Relaxed surfaces of Gd2FeSbO7 (Imma)

Miller indices refer to the conventional cell with roughly a = 7.3 Å, b = 7.4 Å, c = 10.4 Å. A slab's termination, or an adsorbate's site, needn't be the most stable one. Unless it was free, the lattice is the bulk crystal's, which may come from another functional.

A (010) slab (4 Fe, 8 Gd, 28 O and 4 Sb atoms), relaxed in r2SCAN+U with the first 12 atoms held:
44
Lattice="7.2525 0 0 0 10.2968 0 0 0 23.2955" pbc="T T F"
O 2.164 1.29 10.122
O 5.088 1.29 10.123
O 1.462 3.858 10.123
O 5.79 3.858 10.122
Gd 0 0 10.398
Sb 3.626 0 10.398
Sb 0 5.148 10.398
Gd 3.626 5.148 10.398
O 1.462 6.439 10.674
O 5.79 6.439 10.673
O 2.164 9.006 10.673
O 5.088 9.006 10.674
O 5.702 6.349 6.465
O 1.549 6.355 6.466
Sb 0.002 5.192 6.816
Gd 3.629 4.872 6.859
O 1.429 3.816 7.045
O 5.83 3.814 7.044
O 3.627 3.236 8.409
O 3.628 6.285 8.484
O 7.252 5.939 8.604
Gd 1.838 7.763 8.557
Gd 5.415 7.763 8.557
O 3.628 9.324 8.581
O 0.002 1.788 8.694
Fe 1.705 2.63 8.655
Fe 5.55 2.63 8.653
O 0.001 8.886 8.673
O 3.627 3.737 12.123
O 3.625 6.936 12.101
Fe 1.922 7.778 12.142
Fe 5.328 7.778 12.142
O 3.624 0.79 12.191
Gd 1.788 2.616 12.242
Gd 5.464 2.614 12.238
O 0 4.174 12.215
O 0 1.135 12.312
O 0 8.383 12.39
O 2.2 8.964 13.75
O 5.047 8.963 13.753
Gd 7.252 10.02 13.937
Sb 3.625 0.044 13.98
O 2.075 1.205 14.329
O 5.175 1.204 14.33

A (010) slab with O added as an adsorbate (4 Fe, 8 Gd, 29 O and 4 Sb atoms), relaxed in r2SCAN+U with the first 16 atoms held:
45
Lattice="7.2525 0 0 0 10.2968 0 0 0 23.2955" pbc="T T F"
O 5.702 6.349 6.465
O 1.549 6.355 6.466
Sb 0.002 5.192 6.816
Gd 3.629 4.872 6.859
O 1.429 3.816 7.045
O 5.83 3.814 7.044
O 3.627 3.236 8.409
O 3.628 6.285 8.484
O 7.252 5.939 8.604
Gd 1.838 7.763 8.557
Gd 5.415 7.763 8.557
O 3.628 9.324 8.581
O 0.002 1.788 8.694
Fe 1.705 2.63 8.655
Fe 5.55 2.63 8.653
O 0.001 8.886 8.673
O 5.077 1.294 10.024
O 2.18 1.296 10.05
O 1.511 3.928 10.09
O 5.737 3.93 10.091
Gd 7.251 0.13 10.159
Sb 3.631 10.286 10.288
Sb 7.251 5.15 10.518
Gd 3.625 5.28 10.632
O 1.472 6.462 10.734
O 5.779 6.462 10.744
O 2.094 9.103 10.748
O 5.166 9.09 10.696
O 7.244 1.109 12.147
O 3.681 0.815 12.174
Gd 1.786 2.57 12.213
Gd 5.473 2.607 12.163
O 3.618 3.748 12.188
O 0.012 4.156 12.241
O 3.623 7.037 12.166
Fe 1.86 7.802 12.171
Fe 5.35 7.86 12.175
O 7.223 8.189 12.559
O 5.023 9.164 13.735
O 2.137 8.895 13.836
Sb 3.448 0.016 13.942
Gd 7.245 10.056 13.87
O 1.881 1.18 14.164
O 5.76 1.537 14.264
O 4.501 1.383 14.963

A (010) slab with O2H added as an adsorbate (4 Fe, 8 Gd, 1 H, 30 O and 4 Sb atoms, net moment 1 μB), relaxed in r2SCAN+U with the first 16 atoms held:
47
Lattice="7.2525 0 0 0 10.2968 0 0 0 23.2955" pbc="T T F"
O 5.702 6.349 6.465
O 1.549 6.355 6.466
Sb 0.002 5.192 6.816
Gd 3.629 4.872 6.859
O 1.429 3.816 7.045
O 5.83 3.814 7.044
O 3.627 3.236 8.409
O 3.628 6.285 8.484
O 7.252 5.939 8.604
Gd 1.838 7.763 8.557
Gd 5.415 7.763 8.557
O 3.628 9.324 8.581
O 0.002 1.788 8.694
Fe 1.705 2.63 8.655
Fe 5.55 2.63 8.653
O 0.001 8.886 8.673
O 5.087 1.152 9.783
O 2.145 1.27 10.042
O 1.538 3.953 10.053
Gd 7.164 0.132 10.201
O 5.756 3.9 10.154
Sb 3.643 10.275 10.265
Gd 3.65 5.131 10.48
Sb 0.015 5.156 10.526
O 2.131 9.064 10.715
O 1.48 6.482 10.75
O 5.773 6.451 10.751
O 5.101 9.007 10.755
O 3.72 0.862 12.065
Gd 1.824 2.531 12.107
O 3.606 3.748 12.149
O 7.143 1.232 12.245
O 0.151 4.175 12.247
Fe 1.83 7.889 12.168
O 3.579 6.873 12.335
Fe 5.475 7.786 12.281
O 0.033 8.45 12.455
Gd 5.528 2.926 12.665
H 3.733 6.27 13.095
O 6.014 6.251 13.59
O 2.227 9.067 13.732
O 5.152 5.274 13.759
O 5.074 9.106 13.765
Sb 3.648 0.154 13.867
Gd 0.008 10.164 13.891
O 2.078 1.308 14.176
O 5.135 1.354 14.366
